Relaxed structures from a DFT study of these cases:
- SiH2I2 adsorbed on a full inhibitor layer of aniline (bound by aniline → C6H6N* + ½ H2; 5.4 per nm²) on bare Cu(111)
- the reaction SiH2I2 → SiH2I* + I* at a full inhibitor layer of aniline (bound by aniline → C6H6N* + ½ H2; 5.4 per nm²) on bare Cu(111)
- the reaction [C6H6N]* + SiH2I2 → I* + [C6H6N]SiH2I at a full inhibitor layer of aniline (bound by aniline → C6H6N* + ½ H2; 5.4 per nm²) on bare Cu(111)
- SiH2I2 adsorbed on a full inhibitor layer of aniline (bound by aniline → C6H6N* + ½ H2; 5.4 per nm²), less one molecule per cell, on bare Cu(111)
- the reaction SiH2I2 → SiH2I* + I* at a full inhibitor layer of aniline (bound by aniline → C6H6N* + ½ H2; 5.4 per nm²), less one molecule per cell, on bare Cu(111)
- the reaction SiH2I2 → SiHI2* + H* at a full inhibitor layer of aniline (bound by aniline → C6H6N* + ½ H2; 5.4 per nm²), less one molecule per cell, on bare Cu(111)
- the reaction [C6H6N]* + SiH2I2 → I* + [C6H6N]SiH2I at a full inhibitor layer of aniline (bound by aniline → C6H6N* + ½ H2; 5.4 per nm²), less one molecule per cell, on bare Cu(111)

They can include metastable forms and reference structures, such as a clean host or a free molecule. Learned potentials proposed many of the starting structures, and made any amorphous part.

A slab (C42Cu108H44I2N7Si), relaxed in r2SCAN+rVV10 with the first 54 atoms held:
204
Lattice="13.0813 0 0 -6.5407 11.3288 0 0 0 30" pbc="T T F"
Cu 2.907 0 6
Cu 7.267 0 6
Cu 11.628 0 6
Cu 0.727 1.259 6
Cu 5.087 1.259 6
Cu 9.448 1.259 6
Cu -1.454 2.518 6
Cu 2.907 2.518 6
Cu 7.267 2.518 6
Cu 0.727 3.776 6
Cu 5.087 3.776 6
Cu 9.448 3.776 6
Cu -1.454 5.035 6
Cu 2.907 5.035 6
Cu 7.267 5.035 6
Cu -3.634 6.294 6
Cu 0.727 6.294 6
Cu 5.087 6.294 6
Cu -1.454 7.553 6
Cu 2.907 7.553 6
Cu 7.267 7.553 6
Cu -3.634 8.811 6
Cu 0.727 8.811 6
Cu 5.087 8.811 6
Cu -5.814 10.07 6
Cu -1.453 10.07 6
Cu 2.907 10.07 6
Cu 1.454 0 8.056
Cu 5.814 0 8.056
Cu 10.174 0 8.056
Cu -0.727 1.259 8.056
Cu 3.634 1.259 8.056
Cu 7.994 1.259 8.056
Cu 1.454 2.518 8.056
Cu 5.814 2.518 8.056
Cu 10.174 2.518 8.056
Cu -0.727 3.776 8.056
Cu 3.634 3.776 8.056
Cu 7.994 3.776 8.056
Cu -2.907 5.035 8.056
Cu 1.454 5.035 8.056
Cu 5.814 5.035 8.056
Cu -0.727 6.294 8.056
Cu 3.634 6.294 8.056
Cu 7.994 6.294 8.056
Cu -2.907 7.553 8.056
Cu 1.454 7.553 8.056
Cu 5.814 7.553 8.056
Cu -5.087 8.811 8.056
Cu -0.727 8.811 8.056
Cu 3.634 8.811 8.056
Cu -2.907 10.07 8.056
Cu 1.454 10.07 8.056
Cu 5.814 10.07 8.056
Cu 6.54 1.206 10.1
Cu 10.895 1.225 10.07
Cu 2.174 1.278 10.111
Cu -0.005 2.483 10.1
Cu 4.352 2.497 10.086
Cu 8.713 2.512 10.062
Cu 2.172 3.775 10.102
Cu 6.491 3.752 10.098
Cu 10.903 3.759 10.067
Cu 4.316 5 10.133
Cu 8.729 5.037 10.09
Cu 0.007 5.058 10.085
Cu -2.213 6.291 10.107
Cu 2.185 6.312 10.134
Cu 6.551 6.282 10.091
Cu 4.355 7.537 10.093
Cu -2.183 8.798 10.079
Cu 2.173 8.795 10.109
Cu -0.024 10.048 10.15
Cu 4.387 10.024 10.092
Cu -4.365 10.056 10.116
Cu -6.522 11.314 10.106
Cu -2.223 11.305 10.123
Cu 2.152 11.319 10.073
Cu -4.36 7.561 10.157
Cu 0.029 7.556 10.161
Cu 6.526 8.743 10.182
Cu 7.26 4.94 12.05
Cu 5.105 6.225 12.049
Cu 2.943 10.135 12.013
Cu 5.107 1.213 12.07
Cu 9.455 1.268 12.082
Cu 7.287 2.469 12.061
Cu 11.598 2.485 12.098
Cu 2.953 2.585 12.143
Cu 0.67 3.741 12.056
Cu 9.465 3.733 12.09
Cu -1.481 5.003 12.065
Cu -1.431 7.511 12.079
Cu 7.225 9.997 12.103
Cu 5.086 11.319 12.095
Cu 2.803 0.091 12.155
Cu 0.676 1.277 12.233
Cu 5.114 3.735 12.244
Cu 2.79 5.095 12.179
Cu -3.607 6.262 12.234
Cu 2.981 7.596 12.174
Cu -3.591 8.826 12.169
Cu -1.497 10.048 12.159
Cu 7.271 0 12.253
Cu 0.69 6.315 12.251
Cu 7.292 7.418 12.292
Cu 0.791 8.83 12.253
Cu 5.124 8.761 12.302
N 1.845 0.784 13.822
N 3.976 3.272 13.81
N -2.62 9.626 13.789
H 8.233 4.119 13.869
H -0.558 4.155 13.945
N 1.629 5.76 13.9
N 8.485 6.816 13.893
N 3.948 8.209 13.856
N 0.74 10.159 13.862
H 5.307 5.832 14.046
H -5.28 9.512 14.002
H -3.059 10.52 14.013
H 3.379 4.047 14.102
H 9.45 0.425 14.172
H 2.252 1.64 14.189
H 2.265 6.475 14.246
H -4.286 7.718 14.248
H 3.493 9.06 14.182
H -0.188 9.869 14.166
H 6.243 1.844 14.267
H -1.56 7.169 14.27
C -5.682 10.116 14.82
C 1.164 0.15 14.869
C -0.11 4.35 14.925
C 8.365 4.561 14.864
C 4.371 2.625 14.999
C 1.015 5.18 15.018
C 8.464 5.95 14.997
C 4.988 6.277 14.995
C 4.299 7.493 15.014
C -2.28 9.065 15.029
C 1.471 10.394 15.036
C 5.569 1.917 15.122
C 2.569 11.264 15.086
C -1.732 7.785 15.158
H 8.383 2.64 15.795
H 6.516 8.426 15.786
C 6.714 9.488 15.848
H -1.613 3.208 15.923
C 0.779 0.865 16.012
C 8.441 3.71 15.954
C -0.72 3.812 16.048
H 1.002 1.92 16.073
C 3.568 2.755 16.141
H 2.651 3.326 16.071
H 5.878 4.687 16.116
H -2.911 10.814 16.123
C 5.328 5.619 16.168
H 0.229 9.109 16.23
C -2.507 9.81 16.201
C 1.051 9.811 16.245
C 9.726 0.25 16.291
H 10.569 0.931 16.287
C 1.509 5.441 16.309
C 8.605 6.455 16.299
C 3.967 8.022 16.269
H 3.463 8.975 16.314
H 6.916 0.906 16.436
C 5.962 1.403 16.35
H 2.376 6.08 16.423
C -1.448 7.258 16.408
H 8.695 7.528 16.442
H -1.068 6.252 16.482
C 0.089 0.241 17.036
C 6.308 10.218 16.958
C 8.596 4.226 17.236
C -0.211 4.069 17.317
C 3.956 2.228 17.363
C 0.911 4.887 17.432
C 8.672 5.606 17.393
C 4.99 6.158 17.405
C 4.308 7.369 17.443
C -2.196 9.284 17.446
C 1.65 10.149 17.448
C 5.165 1.554 17.479
C 2.718 11.043 17.486
C -1.671 8.001 17.561
H 5.728 9.742 17.738
H -0.213 0.823 17.902
H 8.656 3.563 18.091
H 3.312 2.365 18.225
H -0.693 3.66 18.197
H 5.266 5.641 18.316
H -2.35 9.895 18.329
H 5.493 1.155 18.432
H 1.326 5.111 18.408
H 8.804 6.032 18.383
H 4.038 7.819 18.393
H 1.279 9.698 18.362
H 3.191 11.303 18.426
H -1.445 7.58 18.534
H 7.643 8.15 18.615
H -4.597 10.398 19.206
Si -5.149 9.12 19.685
I 5.846 9.605 20.877
I -3.525 8.105 21.21

A slab (C42Cu108H44I2N7Si), relaxed in r2SCAN+rVV10 with the first 54 atoms held:
204
Lattice="13.0813 0 0 -6.5407 11.3288 0 0 0 30" pbc="T T F"
Cu 2.907 0 6
Cu 7.267 0 6
Cu 11.628 0 6
Cu 0.727 1.259 6
Cu 5.087 1.259 6
Cu 9.448 1.259 6
Cu -1.454 2.518 6
Cu 2.907 2.518 6
Cu 7.267 2.518 6
Cu 0.727 3.776 6
Cu 5.087 3.776 6
Cu 9.448 3.776 6
Cu -1.454 5.035 6
Cu 2.907 5.035 6
Cu 7.267 5.035 6
Cu -3.634 6.294 6
Cu 0.727 6.294 6
Cu 5.087 6.294 6
Cu -1.454 7.553 6
Cu 2.907 7.553 6
Cu 7.267 7.553 6
Cu -3.634 8.811 6
Cu 0.727 8.811 6
Cu 5.087 8.811 6
Cu -5.814 10.07 6
Cu -1.453 10.07 6
Cu 2.907 10.07 6
Cu 1.454 0 8.056
Cu 5.814 0 8.056
Cu 10.174 0 8.056
Cu -0.727 1.259 8.056
Cu 3.634 1.259 8.056
Cu 7.994 1.259 8.056
Cu 1.454 2.518 8.056
Cu 5.814 2.518 8.056
Cu 10.174 2.518 8.056
Cu -0.727 3.776 8.056
Cu 3.634 3.776 8.056
Cu 7.994 3.776 8.056
Cu -2.907 5.035 8.056
Cu 1.454 5.035 8.056
Cu 5.814 5.035 8.056
Cu -0.727 6.294 8.056
Cu 3.634 6.294 8.056
Cu 7.994 6.294 8.056
Cu -2.907 7.553 8.056
Cu 1.454 7.553 8.056
Cu 5.814 7.553 8.056
Cu -5.087 8.811 8.056
Cu -0.727 8.811 8.056
Cu 3.634 8.811 8.056
Cu -2.907 10.07 8.056
Cu 1.454 10.07 8.056
Cu 5.814 10.07 8.056
Cu 8.686 0.006 10.075
Cu 6.531 1.209 10.099
Cu 2.18 1.283 10.13
Cu 10.9 1.257 10.089
Cu -0.007 2.472 10.144
Cu 4.35 2.502 10.092
Cu 8.722 2.503 10.087
Cu 2.17 3.781 10.117
Cu 6.496 3.751 10.099
Cu 10.902 3.75 10.126
Cu 4.322 5.001 10.138
Cu 8.728 5.025 10.109
Cu -0.008 5.053 10.109
Cu -2.225 6.268 10.134
Cu 2.186 6.309 10.122
Cu 6.548 6.283 10.09
Cu 0.021 7.544 10.134
Cu 4.363 7.534 10.077
Cu -2.19 8.799 10.082
Cu 2.173 8.799 10.073
Cu -0.037 10.049 10.143
Cu 4.379 10.035 10.055
Cu -4.346 10.056 10.104
Cu -6.51 11.322 10.078
Cu -2.216 11.305 10.13
Cu -4.359 7.556 10.17
Cu 6.531 8.751 10.162
Cu 2.901 10.147 11.974
Cu 5.146 11.266 12.001
Cu 5.087 1.226 12.079
Cu 9.44 1.237 12.125
Cu 7.249 2.453 12.072
Cu 9.371 3.722 12.114
Cu 0.703 3.762 12.097
Cu 7.223 4.955 12.057
Cu 5.098 6.243 12.062
Cu -1.426 7.536 12.051
Cu 2.998 7.643 12.12
Cu 7.289 9.987 12.062
Cu 2.841 0.074 12.168
Cu 2.956 2.62 12.175
Cu -1.443 5.056 12.16
Cu 2.83 5.148 12.191
Cu 0.713 6.32 12.245
Cu -3.591 8.811 12.191
Cu 0.793 8.826 12.167
Cu 5.141 8.771 12.235
Cu -1.519 10.05 12.198
Cu 0.73 1.253 12.261
Cu -1.438 2.51 12.261
Cu 5.112 3.739 12.252
Cu 9.407 6.272 12.279
Cu 7.254 7.447 12.297
Cu 0.685 11.327 12.266
N 1.883 0.743 13.846
N 3.953 3.352 13.838
H 9.268 3.891 13.786
H -1.93 5.382 13.848
N 1.875 5.967 13.848
N 3.818 8.549 13.756
N -2.641 9.515 13.845
N 8.278 6.858 13.926
H 3.321 9.428 13.913
N 0.6 10.221 13.873
Si 10.837 3.856 13.989
H 7.031 4.415 14.049
H 2.318 6.865 14.041
H -0.188 9.581 13.997
H 2.362 1.591 14.145
H 3.5 4.233 14.08
H -1.263 7.208 14.069
H 7.213 9.64 14.08
H -3.102 10.377 14.131
I 11.141 0.62 14.307
H 5.118 0.92 14.295
H -4.364 7.711 14.27
H 0.863 3.51 14.428
H 5.045 6.246 14.457
H 8.14 1.226 14.794
C 1.495 0.083 15.02
C 7.4 4.811 15.002
C -1.608 7.626 15.018
C 4.197 8.141 15.044
C -2.285 8.845 15.026
C -5.654 10.155 15.024
C 4.293 2.766 15.07
C 1.557 5.44 15.107
C 8.018 6.068 15.056
C 4.87 1.499 15.189
C 1.015 10.522 15.182
C 1.053 4.151 15.291
C 4.808 6.912 15.29
C 8.049 0.448 15.548
H 0.439 8.596 15.925
H 3.439 9.927 15.978
H 6.769 3.061 16.054
C 7.217 4.041 16.141
H -0.804 5.999 16.141
H 2.189 7.222 16.135
C 3.918 8.972 16.142
H 3.585 4.46 16.186
C -1.317 6.947 16.189
H 6.628 8.545 16.17
C 7.081 9.525 16.206
C 0.823 9.569 16.194
C 1.755 0.677 16.264
H 2.275 1.624 16.294
C 4.019 3.473 16.252
C 1.804 6.218 16.252
C 8.395 6.535 16.325
C -2.622 9.38 16.279
H -3.148 10.322 16.325
C 5.143 0.965 16.441
I 10.675 3.56 16.419
H -4.212 7.503 16.404
H -0.958 11.312 16.515
C 0.816 3.67 16.571
C 5.094 6.525 16.589
H 0.42 2.674 16.688
H 5.553 5.566 16.759
C 8.331 0.728 16.88
H 8.677 1.718 17.143
C 1.378 0.062 17.449
C 7.593 4.527 17.39
C -1.652 7.492 17.423
C 4.213 8.58 17.436
C -5.772 10.143 17.431
C 4.3 2.939 17.497
C 1.572 5.727 17.523
C 8.168 5.79 17.47
C -2.293 8.724 17.454
C 1.092 9.858 17.519
C 4.861 1.673 17.603
C 1.073 4.442 17.696
C 4.802 7.345 17.671
C 1.588 11.108 17.874
H 7.43 3.925 18.277
H -1.414 6.958 18.335
H 0.92 9.094 18.27
H 3.979 9.251 18.254
H 7.026 9.643 18.35
H 1.592 0.561 18.389
H 4.077 3.526 18.382
H 8.473 6.197 18.428
H 1.785 6.36 18.378
H -2.567 9.181 18.4
H 5.085 1.236 18.57
H 0.883 4.043 18.685
H 5.04 7.02 18.677
H 8.336 0.021 18.91

A slab (C42Cu108H44I2N7Si), relaxed in r2SCAN+rVV10 with the first 54 atoms held:
204
Lattice="13.0813 0 0 -6.5407 11.3288 0 0 0 30" pbc="T T F"
Cu 2.907 0 6
Cu 7.267 0 6
Cu 11.628 0 6
Cu 0.727 1.259 6
Cu 5.087 1.259 6
Cu 9.448 1.259 6
Cu -1.454 2.518 6
Cu 2.907 2.518 6
Cu 7.267 2.518 6
Cu 0.727 3.776 6
Cu 5.087 3.776 6
Cu 9.448 3.776 6
Cu -1.454 5.035 6
Cu 2.907 5.035 6
Cu 7.267 5.035 6
Cu -3.634 6.294 6
Cu 0.727 6.294 6
Cu 5.087 6.294 6
Cu -1.454 7.553 6
Cu 2.907 7.553 6
Cu 7.267 7.553 6
Cu -3.634 8.811 6
Cu 0.727 8.811 6
Cu 5.087 8.811 6
Cu -5.814 10.07 6
Cu -1.453 10.07 6
Cu 2.907 10.07 6
Cu 1.454 0 8.056
Cu 5.814 0 8.056
Cu 10.174 0 8.056
Cu -0.727 1.259 8.056
Cu 3.634 1.259 8.056
Cu 7.994 1.259 8.056
Cu 1.454 2.518 8.056
Cu 5.814 2.518 8.056
Cu 10.174 2.518 8.056
Cu -0.727 3.776 8.056
Cu 3.634 3.776 8.056
Cu 7.994 3.776 8.056
Cu -2.907 5.035 8.056
Cu 1.454 5.035 8.056
Cu 5.814 5.035 8.056
Cu -0.727 6.294 8.056
Cu 3.634 6.294 8.056
Cu 7.994 6.294 8.056
Cu -2.907 7.553 8.056
Cu 1.454 7.553 8.056
Cu 5.814 7.553 8.056
Cu -5.087 8.811 8.056
Cu -0.727 8.811 8.056
Cu 3.634 8.811 8.056
Cu -2.907 10.07 8.056
Cu 1.454 10.07 8.056
Cu 5.814 10.07 8.056
Cu 0.021 0.003 10.09
Cu 8.68 0.001 10.085
Cu 6.534 1.205 10.102
Cu 10.883 1.234 10.093
Cu 0.019 2.48 10.113
Cu 4.35 2.495 10.089
Cu 8.723 2.513 10.084
Cu 2.196 3.778 10.102
Cu 6.49 3.751 10.09
Cu 10.911 3.75 10.063
Cu -0.002 5.048 10.102
Cu 4.326 5.004 10.135
Cu 8.722 5.034 10.087
Cu -2.226 6.273 10.116
Cu 2.189 6.307 10.129
Cu 6.541 6.287 10.083
Cu 0.03 7.542 10.15
Cu 4.364 7.558 10.09
Cu -2.188 8.791 10.071
Cu 2.172 8.795 10.084
Cu -0.031 10.04 10.141
Cu -4.358 10.053 10.122
Cu 4.383 10.056 10.076
Cu -2.22 11.299 10.125
Cu 2.177 1.272 10.155
Cu 8.716 7.555 10.161
Cu 6.529 8.749 10.154
Cu 7.236 4.946 12.038
Cu 2.912 10.146 11.99
Cu 11.66 0.021 12.147
Cu 5.084 1.218 12.072
Cu 9.384 1.247 12.139
Cu -1.388 2.51 12.089
Cu 7.25 2.467 12.065
Cu 0.739 3.759 12.059
Cu 9.421 3.754 12.072
Cu -1.447 5.023 12.092
Cu 5.1 6.26 12.052
Cu -1.436 7.507 12.05
Cu 3.009 7.637 12.131
Cu 7.264 10.001 12.083
Cu 2.839 0.049 12.194
Cu 2.966 2.6 12.181
Cu 5.108 3.743 12.239
Cu 2.839 5.136 12.191
Cu -3.611 8.788 12.181
Cu 0.796 8.809 12.205
Cu -1.541 10.023 12.159
Cu 0.75 1.268 12.345
Cu 0.706 6.296 12.268
Cu 9.415 6.255 12.253
Cu 7.253 7.438 12.289
Cu 5.116 8.809 12.31
Cu 0.66 11.313 12.272
H 5.859 10.167 13.037
N 3.967 3.316 13.84
N 3.743 8.445 13.837
N -2.593 9.356 13.846
N 0.527 10.11 13.826
N 1.95 0.684 13.913
H 9.42 1.328 13.897
Si 10.975 1.303 13.933
N 1.868 5.883 13.869
N 8.284 6.809 13.899
H 6.947 4.411 13.962
H 3.222 9.299 14.036
H -0.36 9.617 13.953
H 3.517 4.199 14.081
H 2.32 6.779 14.052
H -1.406 6.909 14.072
H 2.42 1.543 14.192
H 7.468 9.515 14.203
H -3.025 10.226 14.152
H 5.064 0.856 14.311
H -4.357 7.649 14.267
I -2.317 4.015 14.354
H 5.17 6.193 14.406
H 0.794 3.453 14.468
H 7.886 1.098 14.894
C 7.458 4.703 14.887
C 8.095 5.945 14.985
C -1.637 7.403 15.02
C -2.238 8.665 15.02
C 1.637 0.012 15.105
C 4.32 2.74 15.073
C 1.558 5.359 15.132
C 4.248 8.027 15.078
C -5.441 10.05 15.133
C 4.863 1.458 15.2
C 0.969 10.339 15.152
C 0.999 4.094 15.327
C 4.941 6.829 15.263
C 7.912 0.27 15.59
H 6.911 2.869 15.837
H 0.524 8.341 15.774
C 7.417 3.818 15.953
C 0.854 9.317 16.1
H 3.443 9.735 16.085
C 4.087 3.47 16.248
H 3.669 4.464 16.176
H -0.856 5.778 16.174
C 8.608 6.296 16.243
C -1.317 6.755 16.205
H 2.308 7.095 16.158
C 3.986 8.811 16.211
C 1.904 0.624 16.341
I 11.489 0.796 16.263
C 1.852 6.123 16.276
H 6.903 8.427 16.301
C -2.502 9.244 16.271
C 7.333 9.419 16.326
H -2.979 10.212 16.311
H 2.345 1.612 16.358
H -4.019 7.268 16.371
C 5.143 0.935 16.456
C 5.313 6.426 16.54
H -0.994 11.267 16.538
C 0.715 3.644 16.609
H 0.274 2.668 16.733
H 5.831 5.488 16.665
C 8.205 0.494 16.928
H 8.496 1.488 17.24
C 7.976 4.166 17.179
C 8.553 5.423 17.316
C -1.57 7.352 17.433
C 1.12 9.549 17.437
C 4.389 2.952 17.495
C 4.36 8.407 17.479
C -2.168 8.605 17.453
C -5.503 10.047 17.542
C -4.933 11.316 17.536
C 4.916 1.672 17.611
C 1.588 5.658 17.551
C 1 4.412 17.73
C 5.022 7.198 17.656
C 1.54 10.805 17.863
H 7.918 3.486 18.02
H 1.006 8.735 18.145
H 8.974 5.734 18.266
H -1.306 6.838 18.35
H 4.126 9.045 18.325
H 4.203 3.561 18.374
H 1.847 6.279 18.401
H -2.387 9.099 18.394
H 1.831 0.496 18.468
H 7.34 9.544 18.472
H 5.15 1.246 18.579
H 5.321 6.862 18.642
H 0.779 4.033 18.721
H 1.754 10.992 18.909

A slab (C42Cu108H44I2N7Si), relaxed in r2SCAN+rVV10 with the first 54 atoms held:
204
Lattice="13.0813 0 0 -6.5407 11.3288 0 0 0 30" pbc="T T F"
Cu 2.907 0 6
Cu 7.267 0 6
Cu 11.628 0 6
Cu 0.727 1.259 6
Cu 5.087 1.259 6
Cu 9.448 1.259 6
Cu -1.454 2.518 6
Cu 2.907 2.518 6
Cu 7.267 2.518 6
Cu 0.727 3.776 6
Cu 5.087 3.776 6
Cu 9.448 3.776 6
Cu -1.454 5.035 6
Cu 2.907 5.035 6
Cu 7.267 5.035 6
Cu -3.634 6.294 6
Cu 0.727 6.294 6
Cu 5.087 6.294 6
Cu -1.454 7.553 6
Cu 2.907 7.553 6
Cu 7.267 7.553 6
Cu -3.634 8.811 6
Cu 0.727 8.811 6
Cu 5.087 8.811 6
Cu -5.814 10.07 6
Cu -1.453 10.07 6
Cu 2.907 10.07 6
Cu 1.454 0 8.056
Cu 5.814 0 8.056
Cu 10.174 0 8.056
Cu -0.727 1.259 8.056
Cu 3.634 1.259 8.056
Cu 7.994 1.259 8.056
Cu 1.454 2.518 8.056
Cu 5.814 2.518 8.056
Cu 10.174 2.518 8.056
Cu -0.727 3.776 8.056
Cu 3.634 3.776 8.056
Cu 7.994 3.776 8.056
Cu -2.907 5.035 8.056
Cu 1.454 5.035 8.056
Cu 5.814 5.035 8.056
Cu -0.727 6.294 8.056
Cu 3.634 6.294 8.056
Cu 7.994 6.294 8.056
Cu -2.907 7.553 8.056
Cu 1.454 7.553 8.056
Cu 5.814 7.553 8.056
Cu -5.087 8.811 8.056
Cu -0.727 8.811 8.056
Cu 3.634 8.811 8.056
Cu -2.907 10.07 8.056
Cu 1.454 10.07 8.056
Cu 5.814 10.07 8.056
Cu 6.539 1.214 10.102
Cu 10.902 1.221 10.093
Cu 2.166 1.289 10.104
Cu -0.013 2.496 10.09
Cu 4.34 2.502 10.108
Cu 8.706 2.517 10.066
Cu 2.183 3.774 10.134
Cu 6.478 3.752 10.111
Cu 10.894 3.757 10.074
Cu 4.32 4.999 10.148
Cu 8.717 5.032 10.1
Cu 0.005 5.056 10.097
Cu -2.218 6.279 10.11
Cu 2.191 6.31 10.142
Cu 6.546 6.284 10.094
Cu 0.029 7.545 10.149
Cu 4.368 7.54 10.09
Cu -2.185 8.789 10.085
Cu 2.181 8.793 10.092
Cu -4.375 10.037 10.092
Cu -0.021 10.039 10.144
Cu 4.396 10.042 10.098
Cu -2.184 11.3 10.074
Cu 2.148 11.324 10.066
Cu 6.55 11.304 10.09
Cu -4.358 7.55 10.16
Cu 6.545 8.759 10.188
Cu 2.868 0.05 12.012
Cu 2.928 10.153 11.999
Cu 5.093 1.206 12.069
Cu 0.72 1.279 12.147
Cu 9.436 1.278 12.085
Cu 7.268 2.473 12.075
Cu 11.592 2.517 12.109
Cu 0.673 3.743 12.072
Cu 9.448 3.741 12.105
Cu 7.233 4.937 12.067
Cu -1.484 4.994 12.091
Cu 5.107 6.223 12.073
Cu -1.427 7.495 12.069
Cu -5.79 10.034 12.147
Cu 7.253 0 12.227
Cu 11.619 0.018 12.152
Cu 2.819 5.091 12.2
Cu 9.448 6.26 12.245
Cu 3.007 7.625 12.156
Cu -3.605 8.824 12.179
Cu 0.793 8.806 12.209
Cu 5.148 8.785 12.237
Cu -1.514 10.043 12.16
Cu 2.909 2.489 12.274
Cu 5.066 3.715 12.291
Cu 0.696 6.285 12.259
Cu 7.27 7.439 12.287
N 3.948 8.369 13.797
N -2.67 9.597 13.805
N 0.724 10.126 13.795
N 3.927 3.211 13.884
H 7.972 4.202 13.918
N 1.816 5.856 13.857
N 8.409 6.876 13.873
H -1.769 7.048 14.036
H 2.343 6.687 14.122
H 3.518 9.248 14.087
H -0.184 9.77 14.098
H -3.085 10.48 14.103
H 5.852 1.316 14.237
H 0.303 3.62 14.159
H 3.336 3.995 14.159
H 4.877 5.837 14.156
H -4.382 7.793 14.209
H 9.06 0.756 14.317
I -6.483 11.312 14.383
C 8.142 4.661 14.901
C 8.341 6.041 14.997
C 4.901 6.472 15.046
C -1.779 7.623 14.968
C 4.47 7.8 14.974
C -2.256 8.939 14.976
C 1.448 10.336 14.984
C 4.33 2.599 15.083
C 0.581 4.123 15.091
C 1.358 5.287 15.053
C 8.865 0.086 15.155
C 5.346 1.639 15.15
H 8.001 2.773 15.893
C 8.166 3.836 16.014
H 0.539 8.652 15.96
H -1.122 5.936 16.099
C -1.423 6.974 16.139
C 4.524 8.572 16.142
C 1.19 9.509 16.089
H 4.223 9.611 16.1
C 5.317 5.922 16.248
C -2.33 9.595 16.215
H -2.676 10.624 16.247
H -0.457 2.686 16.29
C 3.736 3.003 16.29
C 0.149 3.586 16.294
H 2.951 3.745 16.269
H 5.648 4.893 16.276
C 1.698 5.888 16.278
C 8.529 6.573 16.281
H 2.313 6.782 16.279
H 6.569 0.411 16.404
C 9.393 0.378 16.409
C 5.773 1.14 16.374
H -4.412 7.644 16.396
H 10.043 1.239 16.525
H 1.775 0.947 17.112
C 8.388 4.377 17.277
C 4.926 8.016 17.347
C 1.698 9.818 17.338
H -5.636 9.958 17.293
C 8.564 5.752 17.397
C 5.312 6.683 17.412
C -1.484 7.643 17.357
C -1.93 8.958 17.381
C 4.173 2.511 17.509
C 0.486 4.193 17.501
C 1.272 5.342 17.479
C 2.516 10.932 17.513
C 5.201 1.577 17.564
Si -5.236 11.194 17.994
H 8.418 3.734 18.149
H 4.933 8.641 18.235
H 1.452 9.181 18.181
H 5.632 6.24 18.348
H -1.203 7.136 18.273
H -1.971 9.497 18.317
H 3.706 2.882 18.417
H 0.147 3.768 18.438
H 1.555 5.828 18.407
H 8.738 6.2 18.369
H 5.575 1.202 18.511
H 2.908 11.177 18.491
I 12.336 0.68 19.119
N -3.992 10.892 19.133
H 3.266 0.269 19.223
H 7.441 8.788 19.34
C -4.797 8.775 20.023
C -3.875 9.827 20.025
H 7.722 6.896 20.867
C 8.449 7.701 20.885
C -2.798 9.777 20.917
H -2.078 10.59 20.931
C -3.557 7.649 21.764
C -2.644 8.697 21.775
H -3.435 6.808 22.435
H -1.801 8.678 22.456
